Relaxed surfaces of CsGe9Ni27Te18 (P-6m2)

Miller indices refer to the conventional cell with roughly a = 11.7 Å, c = 11.1 Å. A slab's termination, or an adsorbate's site, needn't be the most stable one. Unless it was free, the lattice is the bulk crystal's, which may come from another functional.

A (0001) slab (2 Cs, 18 Ge, 54 Ni and 36 Te atoms), relaxed in r2SCAN+rVV10:
110
Lattice="11.6927 0 0 0 20.2523 0 0 0 26.9868" pbc="T T F"
Cs 0 0.005 8.04
Te 0 2.305 10.923
Te 3.902 2.253 10.906
Te 7.79 2.253 10.906
Te 1.957 5.638 10.912
Te 5.846 5.628 10.913
Te 9.736 5.638 10.912
Te 0 9.004 10.915
Te 3.903 9.005 10.911
Te 7.79 9.005 10.911
Te 1.949 12.375 10.916
Te 5.846 12.364 10.911
Te 9.744 12.375 10.916
Te 0 15.744 10.909
Te 3.904 15.738 10.915
Te 7.788 15.738 10.915
Te 1.991 19.101 10.923
Te 5.846 19.125 10.912
Te 9.701 19.101 10.923
Ni 1.949 1.126 12.145
Ni 9.744 1.126 12.145
Ni 0 18.002 12.147
Ni 5.846 1.123 12.151
Ni 0 4.533 12.162
Ni 3.9 4.502 12.155
Ni 7.793 4.502 12.155
Ni 1.954 7.883 12.158
Ni 5.846 7.875 12.161
Ni 9.739 7.883 12.158
Ni 0 11.256 12.163
Ni 3.895 11.252 12.163
Ni 7.797 11.252 12.163
Ni 1.948 14.625 12.158
Ni 5.846 14.612 12.159
Ni 9.744 14.625 12.158
Ni 3.917 17.987 12.164
Ni 7.776 17.987 12.164
Ge 0 0 13.484
Ge 3.898 0.002 13.51
Ge 7.795 0.002 13.51
Ni 0 2.248 13.501
Ni 3.897 2.25 13.487
Ni 7.796 2.25 13.487
Ge 1.95 3.374 13.509
Ge 5.846 3.376 13.493
Ge 9.742 3.374 13.509
Ni 1.95 5.624 13.493
Ni 5.846 5.627 13.497
Ni 9.742 5.624 13.493
Ge 3.899 6.75 13.476
Ge 7.794 6.75 13.476
Ge 0 6.751 13.493
Ni 0 9.002 13.491
Ni 3.899 9.002 13.484
Ni 7.794 9.002 13.484
Ge 1.948 10.128 13.477
Ge 5.846 10.126 13.503
Ge 9.744 10.128 13.477
Ni 1.949 12.376 13.5
Ni 5.846 12.374 13.486
Ni 9.743 12.376 13.5
Ge 0 13.502 13.493
Ge 3.896 13.501 13.478
Ge 7.797 13.501 13.478
Ni 0 15.753 13.49
Ni 3.896 15.75 13.494
Ni 7.797 15.75 13.494
Ge 1.948 16.876 13.511
Ge 5.846 16.877 13.494
Ge 9.745 16.876 13.511
Ni 1.948 19.128 13.503
Ni 5.846 19.128 13.496
Ni 9.745 19.128 13.503
Ni 1.951 1.126 14.824
Ni 5.846 1.13 14.824
Ni 9.742 1.126 14.824
Ni 0 4.486 14.828
Ni 3.898 4.499 14.828
Ni 7.795 4.499 14.828
Ni 1.929 7.861 14.823
Ni 5.846 7.876 14.84
Ni 9.763 7.861 14.823
Ni 0 11.249 14.836
Ni 3.897 11.252 14.842
Ni 7.795 11.252 14.842
Ni 1.947 14.628 14.832
Ni 9.746 14.628 14.832
Ni 5.846 14.659 14.825
Ni 0 18.001 14.826
Ni 3.893 18.009 14.829
Ni 7.8 18.009 14.829
Te 0 2.238 16.076
Te 3.897 2.249 16.071
Te 7.795 2.249 16.071
Te 1.942 5.612 16.072
Te 5.846 5.618 16.077
Te 9.751 5.612 16.072
Te 0 8.999 16.075
Te 3.855 8.975 16.064
Te 7.838 8.975 16.064
Te 1.944 12.379 16.08
Te 5.846 12.431 16.064
Te 9.749 12.379 16.08
Te 0 15.754 16.074
Te 3.89 15.764 16.074
Te 7.803 15.764 16.074
Te 1.943 19.131 16.076
Te 5.846 19.13 16.072
Te 9.749 19.131 16.076
Cs 5.846 10.132 18.947

A (0001) slab (1 Cs, 9 Ge, 27 Ni and 18 Te atoms), relaxed in r2SCAN+rVV10 with the first 36 atoms held:
55
Lattice="11.6927 0 0 -5.8463 10.1261 0 0 0 24.2764" pbc="T T F"
Te 0 2.317 10.938
Te 3.902 2.253 10.9
Te 7.79 2.253 10.9
Te -1.95 5.625 10.904
Te 1.95 5.625 10.904
Te 5.846 5.62 10.9
Te -3.84 8.968 10.938
Te 0 9.002 10.904
Te 3.84 8.968 10.938
Ni 1.955 1.129 12.151
Ni 5.846 1.126 12.153
Ni 9.738 1.129 12.151
Ni 0 4.533 12.169
Ni 3.898 4.5 12.153
Ni 7.795 4.5 12.153
Ni -1.921 7.86 12.169
Ni 1.921 7.86 12.169
Ni 5.846 7.869 12.151
Ge 0 0 13.493
Ge 3.9 0.006 13.493
Ge 7.793 0.006 13.493
Ni 0 2.25 13.493
Ni 3.9 2.251 13.493
Ni 7.793 2.251 13.493
Ge 1.955 3.374 13.493
Ge 5.846 3.375 13.493
Ge 9.738 3.374 13.493
Ni -1.955 5.622 13.493
Ni 1.955 5.622 13.493
Ni 5.846 5.623 13.493
Ge 3.901 6.746 13.493
Ge 7.791 6.746 13.493
Ge 0 6.751 13.493
Ni -3.898 9.001 13.493
Ni 0 9.008 13.493
Ni 3.898 9.001 13.493
Cs 0 0 8.129
Ni 1.951 1.126 14.82
Ni 5.846 1.128 14.824
Ni 9.742 1.126 14.82
Ni 0 4.503 14.823
Ni 3.9 4.499 14.824
Ni 7.793 4.499 14.824
Ni -1.947 7.875 14.823
Ni 1.947 7.875 14.823
Ni 5.846 7.874 14.82
Te 0 2.252 16.067
Te 3.897 2.25 16.069
Te 7.795 2.25 16.069
Te -1.949 5.625 16.068
Te 1.949 5.625 16.068
Te 5.846 5.626 16.069
Te -3.896 9 16.067
Te 0 9.002 16.068
Te 3.896 9 16.067

A (11-22) slab (3 Cs, 27 Ge, 81 Ni and 54 Te atoms), relaxed in r2SCAN+rVV10 with the first 80 atoms held:
165
Lattice="15.7868 0 0 0 20.2523 0 0 0 30.6989" pbc="T T F"
Cs 3.563 0 12.732
Ni 11.457 1.118 12.732
Ge 11.457 3.375 12.732
Ni 11.457 7.876 12.732
Ge 11.457 10.126 12.732
Ni 11.457 14.629 12.732
Ge 11.457 16.877 12.732
Ni 9.144 2.267 13.042
Ni 9.113 15.752 13.049
Ni 9.107 8.998 13.051
Te 14.641 4.501 13.341
Te 14.66 11.285 13.276
Te 14.639 17.999 13.347
Te 6.896 1.159 13.42
Te 6.824 7.873 13.434
Te 6.83 14.627 13.432
Ni 12.346 5.593 13.713
Ni 12.358 12.383 13.727
Ni 12.357 19.127 13.725
Ni 10.009 4.504 14.046
Ge 10.009 6.752 14.046
Ni 10.014 11.251 14.041
Ge 10.016 13.506 14.039
Ni 10.015 18.001 14.04
Ge 10.015 20.247 14.04
Ni 7.669 5.626 14.359
Ni 7.659 12.393 14.389
Ni 7.672 19.124 14.353
Te 13.173 7.809 14.625
Te 13.197 1.124 14.651
Te 5.384 4.506 14.74
Te 5.386 11.25 14.742
Te 13.199 14.632 14.653
Te 5.41 17.935 14.768
Ni 10.924 2.267 15.003
Ni 10.911 8.998 15.04
Ni 10.914 15.752 15.034
Ni 8.575 14.63 15.347
Ge 8.574 16.878 15.347
Ni 8.57 1.125 15.351
Ge 8.567 3.38 15.354
Ni 8.568 7.875 15.352
Ge 8.568 10.12 15.352
Ni 6.225 2.257 15.666
Ni 6.226 9 15.668
Ni 6.237 15.719 15.68
Te 11.753 4.501 15.96
Te 3.944 7.873 16.046
Te 11.687 11.285 15.973
Te 11.759 17.999 15.959
Te 3.923 1.159 16.116
Te 3.942 14.627 16.052
Ni 9.47 5.626 16.344
Ni 9.476 19.124 16.341
Ni 9.439 12.393 16.351
Ge 7.126 0 16.66
Ni 7.126 4.503 16.66
Ge 7.126 6.751 16.66
Cs 15.02 10.126 16.66
Ni 7.126 11.244 16.66
Ge 7.126 13.502 16.66
Ni 7.126 18.003 16.66
Ni 4.783 5.626 16.977
Ni 4.814 12.393 16.97
Ni 4.777 19.124 16.979
Te 10.329 1.159 17.205
Te 10.309 7.873 17.275
Te 2.566 11.285 17.348
Te 10.311 14.627 17.269
Te 2.5 4.501 17.36
Te 2.494 17.999 17.362
Ni 8.016 15.719 17.641
Ni 8.028 2.257 17.655
Ni 8.027 9 17.653
Ni 5.683 1.125 17.969
Ge 5.686 3.38 17.967
Ni 5.685 7.875 17.968
Ge 5.685 10.12 17.968
Ni 5.678 14.63 17.974
Ge 5.679 16.878 17.974
Te 12.822 1.084 8.246
Te 12.865 7.857 8.237
Te 12.856 14.635 8.252
Cs 7.812 10.224 8.655
Ni 13.409 5.768 9.366
Te 11.323 11.247 9.444
Ni 13.419 12.537 9.362
Ni 13.411 19.259 9.374
Te 11.294 4.482 9.471
Te 11.295 17.985 9.481
Ni 14.495 1.317 10.028
Ge 14.476 3.627 10.036
Ni 14.526 14.827 10.047
Ni 14.52 8.069 10.053
Ge 14.507 10.376 10.077
Ge 14.52 17.135 10.078
Ni 12.059 2.244 10.445
Ni 12.06 8.995 10.444
Ni 12.064 15.75 10.458
Te 9.766 1.141 10.807
Te 9.752 7.861 10.815
Te 9.756 14.652 10.81
Ni 15.027 5.763 11.248
Ni 15.039 12.54 11.199
Ni 15.035 19.272 11.255
Ge 12.949 0.111 11.392
Ge 12.959 6.87 11.391
Ge 12.959 13.624 11.396
Ni 12.884 4.522 11.456
Ni 12.873 11.281 11.457
Ni 12.893 18.019 11.468
Ni 10.55 5.61 11.735
Ni 10.534 12.376 11.73
Ni 10.553 19.12 11.734
Te 0.247 1.155 11.935
Te 0.301 7.843 11.947
Te 0.303 14.618 11.939
Te 8.277 4.504 12.126
Te 8.28 18 12.121
Te 8.249 11.273 12.167
Ni 13.768 2.273 12.425
Ni 13.803 9.014 12.416
Ni 13.803 15.758 12.425
Ni 3.314 2.269 18.322
Ni 3.319 8.997 18.285
Ni 3.32 15.746 18.276
Te 8.862 4.498 18.573
Te 8.849 11.249 18.582
Te 8.857 17.987 18.563
Te 1.04 14.581 18.748
Te 1.039 1.094 18.789
Te 1.04 7.788 18.835
Ni 6.591 5.624 18.959
Ni 6.584 12.377 18.969
Ni 6.582 19.116 18.96
Ni 4.261 4.511 19.239
Ni 4.264 11.266 19.241
Ni 4.241 18.008 19.235
Ge 4.19 0.102 19.309
Ge 4.188 6.858 19.302
Ge 4.188 13.615 19.312
Ni 2.127 5.723 19.48
Ni 2.115 12.507 19.454
Ni 2.109 19.264 19.455
Te 7.389 1.133 19.876
Te 7.382 7.894 19.884
Te 7.374 14.643 19.888
Ni 5.083 8.999 20.246
Ni 5.065 15.744 20.249
Ni 5.079 2.234 20.252
Ge 2.665 3.592 20.644
Ge 2.66 10.358 20.641
Ni 2.605 14.802 20.64
Ge 2.629 17.108 20.628
Ni 2.626 1.287 20.662
Ni 2.651 8.054 20.674
Te 5.872 4.475 21.212
Te 5.849 11.242 21.226
Te 5.846 17.984 21.215
Ni 3.762 5.753 21.333
Ni 3.723 12.508 21.33
Ni 3.726 19.249 21.329
Te 4.312 1.081 22.445
Te 4.337 7.839 22.447
Te 4.276 14.603 22.442

A (11-22) slab (3 Cs, 27 Ge, 81 Ni and 54 Te atoms), relaxed in r2SCAN+rVV10 with the first 88 atoms held:
165
Lattice="15.7868 0 0 0 20.2523 0 0 0 31.4048" pbc="T T F"
Te 3.203 1.159 12.662
Te 3.182 7.873 12.732
Te 3.184 14.627 12.726
Te 11.161 4.501 12.818
Te 11.226 11.285 12.805
Te 11.154 17.999 12.819
Ni 0.902 2.257 13.112
Ni 0.9 9 13.111
Ni 0.89 15.719 13.099
Ni 14.344 1.125 13.427
Ge 14.346 3.38 13.425
Ni 14.345 7.875 13.426
Ge 14.345 10.12 13.426
Ni 14.339 14.63 13.432
Ge 14.339 16.878 13.431
Ni 12.003 8.998 13.739
Ni 11.999 15.752 13.744
Ni 11.989 2.267 13.775
Te 1.742 4.506 14.039
Te 1.74 11.25 14.036
Te 1.717 17.935 14.01
Te 9.717 1.124 14.128
Te 9.714 14.632 14.126
Te 9.74 7.809 14.154
Ni 15.244 5.626 14.42
Ni 15.254 12.393 14.389
Ni 15.241 19.124 14.426
Ni 12.905 4.504 14.733
Ge 12.904 6.752 14.733
Ni 12.9 11.251 14.737
Ge 12.897 13.506 14.739
Ni 12.899 18.001 14.738
Ge 12.898 20.247 14.738
Ni 10.567 5.593 15.065
Ni 10.555 12.383 15.052
Ni 10.556 19.127 15.053
Te 0.302 7.873 15.345
Te 0.296 14.627 15.346
Te 0.23 1.159 15.359
Te 8.273 4.501 15.438
Te 8.274 17.999 15.432
Te 8.254 11.285 15.502
Ni 13.769 2.267 15.736
Ni 13.806 8.998 15.727
Ni 13.8 15.752 15.73
Cs 3.563 0 16.046
Ni 11.457 1.118 16.046
Ge 11.457 3.375 16.046
Ni 11.457 7.876 16.046
Ge 11.457 10.126 16.046
Ni 11.457 14.629 16.046
Ge 11.457 16.877 16.046
Ni 9.144 2.267 16.356
Ni 9.107 8.998 16.365
Ni 9.113 15.752 16.362
Te 14.66 11.285 16.59
Te 6.896 1.159 16.733
Te 14.641 4.501 16.654
Te 6.824 7.873 16.747
Te 6.83 14.627 16.746
Te 14.639 17.999 16.66
Ni 12.346 5.593 17.027
Ni 12.358 12.383 17.04
Ni 12.357 19.127 17.039
Ni 10.009 4.504 17.36
Ge 10.009 6.752 17.359
Ni 10.014 11.251 17.355
Ge 10.016 13.506 17.353
Ni 10.015 18.001 17.354
Ge 10.015 20.247 17.354
Ni 7.669 5.626 17.673
Ni 7.659 12.393 17.703
Ni 7.672 19.124 17.667
Te 13.173 7.809 17.938
Te 13.197 1.124 17.964
Te 13.199 14.632 17.967
Te 5.384 4.506 18.054
Te 5.386 11.25 18.056
Te 5.41 17.935 18.082
Ni 10.924 2.267 18.317
Ni 10.914 15.752 18.348
Ni 10.911 8.998 18.354
Ni 8.57 1.125 18.665
Ge 8.567 3.38 18.667
Ni 8.568 7.875 18.666
Ge 8.568 10.12 18.666
Ni 8.575 14.63 18.661
Ge 8.574 16.878 18.661
Cs 12.435 0.213 8.037
Te 0.097 1.129 8.886
Te 0.022 7.863 8.959
Te 0.026 14.598 8.954
Ni 0.535 5.762 10.077
Ni 0.568 12.51 10.081
Ni 0.506 19.263 10.069
Te 14.193 4.49 10.167
Te 14.235 11.232 10.157
Te 14.191 17.933 10.165
Ni 1.642 1.325 10.773
Ge 1.628 3.636 10.793
Ni 1.661 8.076 10.778
Ge 1.672 10.388 10.791
Ni 1.654 14.829 10.787
Ge 1.65 17.153 10.782
Ni 14.95 2.245 11.133
Ni 14.964 8.987 11.146
Ni 14.96 15.714 11.143
Te 12.655 7.897 11.503
Te 12.652 14.639 11.505
Te 12.61 1.167 11.551
Ni 2.15 5.78 11.961
Ni 2.161 12.535 11.971
Ni 2.136 19.291 11.982
Ge 0.055 0.119 12.086
Ge 0.062 6.867 12.09
Ge 0.056 13.602 12.097
Ni 15.772 18.023 12.149
Ni 15.783 4.526 12.164
Ni 0.012 11.252 12.157
Ni 13.438 5.619 12.426
Ni 13.489 12.382 12.409
Ni 13.43 19.119 12.423
Cs 6.531 9.493 12.776
Ni 6.206 2.255 18.984
Ni 6.214 9.001 18.97
Ni 6.228 15.716 18.983
Te 11.743 4.498 19.27
Te 11.755 11.243 19.261
Te 11.749 17.999 19.267
Te 3.938 7.838 19.442
Te 3.938 14.587 19.466
Te 3.896 1.125 19.593
Ni 9.48 19.125 19.65
Ni 9.473 5.627 19.656
Ni 9.474 12.366 19.656
Ni 7.134 4.519 19.927
Ni 7.133 11.252 19.933
Ni 7.149 18.012 19.94
Ge 7.062 0.112 19.987
Ge 7.062 6.862 19.993
Ge 7.074 13.6 19.987
Ni 4.994 5.76 20.148
Ni 5.003 19.26 20.146
Ni 4.994 12.505 20.154
Te 10.28 1.149 20.558
Te 10.264 7.896 20.582
Te 10.265 14.637 20.578
Ni 7.979 2.254 20.934
Ni 7.955 8.988 20.94
Ni 7.964 15.737 20.943
Ni 5.498 8.057 21.337
Ge 5.508 10.36 21.318
Ni 5.517 14.807 21.342
Ni 5.552 1.307 21.39
Ge 5.568 3.611 21.364
Ge 5.546 17.12 21.355
Te 8.735 4.498 21.911
Te 8.733 11.232 21.908
Te 8.756 17.984 21.908
Ni 6.61 5.764 22.021
Ni 6.618 12.509 22.015
Ni 6.644 19.261 22.019
Te 7.261 1.084 23.14
Te 7.171 7.854 23.134
Te 7.197 14.591 23.132
